Relaxed structures: P63/mmc Er(0001) on R-3m PtCoO2(01-12)

8 cells of Er(0001) on 5 of PtCoO2(01-12), with [1-100] along [01-1-1]; the film is strained by −0.4% and −1.4% in the plane and +0.8% along its normal. The learned potential PET-MAD placed the film on the substrate, for up to three pairs of terminations. DFT then relaxed up to 6 Å on each side of the interface, with the rest of the substrate held and the rest of the film rigid, and the same atoms of each slab alone.

The interface (Co25Er40O50Pt25), relaxed in r2SCAN+rVV10:
140
Lattice="0 6.1582 0 -14.0768 0 0 0 0 38.4" pbc="T T F"
O -12.667 2.413 7.326
O -9.852 2.413 7.326
O -7.036 2.413 7.326
O -4.221 2.413 7.326
O -1.406 2.413 7.326
Co -14.074 3.49 7.838
Co -11.259 3.49 7.838
Co -8.443 3.49 7.838
Co -5.628 3.49 7.838
Co -2.812 3.49 7.838
Pt -12.668 0.534 7.881
Pt -9.852 0.534 7.881
Pt -7.037 0.534 7.881
Pt -4.222 0.534 7.881
Pt -1.406 0.534 7.881
O -12.666 4.723 8.293
O -9.851 4.723 8.293
O -7.036 4.723 8.293
O -4.22 4.723 8.293
O -1.405 4.723 8.293
O -11.261 3.092 9.642
O -8.445 3.092 9.642
O -5.63 3.092 9.642
O -2.815 3.092 9.642
O 0.001 3.092 9.642
Co -12.669 4.237 10.142
Co -9.853 4.237 10.142
Co -7.038 4.237 10.142
Co -4.223 4.237 10.142
Co -1.407 4.237 10.142
Pt -11.262 1.155 10.185
Pt -8.447 1.155 10.185
Pt -5.632 1.155 10.185
Pt -2.816 1.155 10.185
Pt -0.001 1.155 10.185
O -11.261 5.376 10.679
O -8.446 5.376 10.679
O -5.63 5.376 10.679
O -2.815 5.376 10.679
O 0 5.376 10.679
O -12.668 3.728 11.969
O -9.853 3.728 11.969
O -7.037 3.728 11.969
O -4.222 3.728 11.969
O -1.407 3.728 11.969
Pt -12.669 1.792 12.491
Pt -9.854 1.792 12.491
Pt -7.038 1.792 12.491
Pt -4.223 1.792 12.491
Pt -1.408 1.792 12.491
Co -11.261 4.871 12.491
Co -8.446 4.871 12.491
Co -5.631 4.871 12.491
Co -2.815 4.871 12.491
Co 0 4.871 12.491
O -12.674 6.023 13.002
O -9.851 6.024 12.995
O -7.032 6.021 13.021
O -4.221 6.02 13.046
O -1.413 6.02 13.036
O -11.261 4.4 14.303
O -8.444 4.389 14.31
O -5.624 4.365 14.327
O -2.819 4.359 14.334
O -0.005 4.38 14.316
Pt -8.435 2.444 14.77
Pt -5.61 2.418 14.813
Pt -2.821 2.413 14.836
Pt -0.023 2.433 14.785
Pt -11.262 2.456 14.761
Co -12.668 5.554 14.824
Co -9.854 5.56 14.817
Co -7.037 5.536 14.85
Co -4.22 5.518 14.888
Co -1.413 5.524 14.871
O -8.432 0.539 15.279
O -0.02 0.526 15.317
O -11.263 0.552 15.253
O -5.619 0.507 15.376
O -2.818 0.501 15.406
O -7.105 5.015 16.729
O -12.606 5.067 16.663
O -9.885 5.094 16.661
O -4.232 4.96 16.824
O -1.364 4.979 16.788
Pt -12.652 3.121 17.116
Pt -7.067 3.022 17.159
Pt -9.858 3.169 17.155
Co -8.524 0.035 17.28
Co -11.244 0.077 17.263
Pt -4.237 2.951 17.306
Pt -1.367 2.972 17.26
Co -13.977 6.141 17.295
Co -5.711 6.095 17.361
Co -2.779 6.083 17.41
O -9.87 1.243 17.62
O -12.633 1.206 17.66
O -7.111 1.114 17.824
O -1.302 1.047 18.012
O -4.266 1.016 18.077
Er -11.434 4.596 19.159
Er -7.782 4.705 19.166
Er -0.985 4.84 19.199
Er -4.343 4.881 19.238
Er -13.379 1.66 19.534
Er -6 1.707 19.527
Er -2.698 1.743 19.539
Er -9.632 1.549 19.627
Er -13.15 5.771 22.308
Er -6.127 5.79 22.308
Er -2.602 5.804 22.316
Er -11.428 2.719 22.368
Er -7.868 2.713 22.381
Er -4.363 2.737 22.419
Er -0.867 2.728 22.397
Er -9.629 5.72 22.353
Er -13.163 1.672 25.096
Er -9.644 1.672 25.096
Er -6.125 1.672 25.096
Er -2.605 1.672 25.096
Er -11.403 4.751 25.096
Er -7.884 4.751 25.096
Er -4.365 4.751 25.096
Er -0.846 4.751 25.096
Er -11.403 2.706 28.004
Er -7.884 2.706 28.004
Er -4.365 2.706 28.004
Er -0.846 2.706 28.004
Er -13.163 5.785 28.004
Er -9.644 5.785 28.004
Er -6.124 5.785 28.004
Er -2.605 5.785 28.004
Er -13.163 1.653 30.797
Er -9.643 1.653 30.797
Er -6.124 1.653 30.797
Er -2.605 1.653 30.797
Er -11.403 4.732 30.797
Er -7.884 4.732 30.797
Er -4.365 4.732 30.797
Er -0.845 4.732 30.797

The strained slab of P63/mmc Er(0001) alone (Er40), relaxed in r2SCAN+rVV10:
40
Lattice="0 6.1582 0 -14.0768 0 0 0 0 25.6" pbc="T T F"
Er -13.145 1.707 7.317
Er -9.626 1.707 7.314
Er -6.107 1.706 7.312
Er -2.587 1.707 7.312
Er -11.385 4.786 7.308
Er -7.866 4.785 7.316
Er -4.347 4.786 7.314
Er -0.828 4.785 7.314
Er -11.385 2.76 10.034
Er -7.866 2.76 10.034
Er -4.347 2.76 10.033
Er -0.828 2.76 10.035
Er -13.145 5.839 10.033
Er -9.626 5.839 10.033
Er -6.107 5.839 10.035
Er -2.587 5.839 10.034
Er -13.145 1.72 12.813
Er -9.626 1.72 12.813
Er -6.107 1.72 12.813
Er -2.587 1.72 12.813
Er -11.386 4.799 12.813
Er -7.866 4.799 12.813
Er -4.347 4.799 12.813
Er -0.828 4.799 12.813
Er -11.385 2.754 15.722
Er -7.866 2.754 15.722
Er -4.347 2.754 15.722
Er -0.828 2.754 15.722
Er -13.145 5.833 15.722
Er -9.626 5.833 15.722
Er -6.106 5.833 15.722
Er -2.587 5.833 15.722
Er -13.145 1.701 18.515
Er -9.625 1.701 18.515
Er -6.106 1.701 18.515
Er -2.587 1.701 18.515
Er -11.385 4.78 18.515
Er -7.866 4.78 18.515
Er -4.347 4.78 18.515
Er -0.827 4.78 18.515
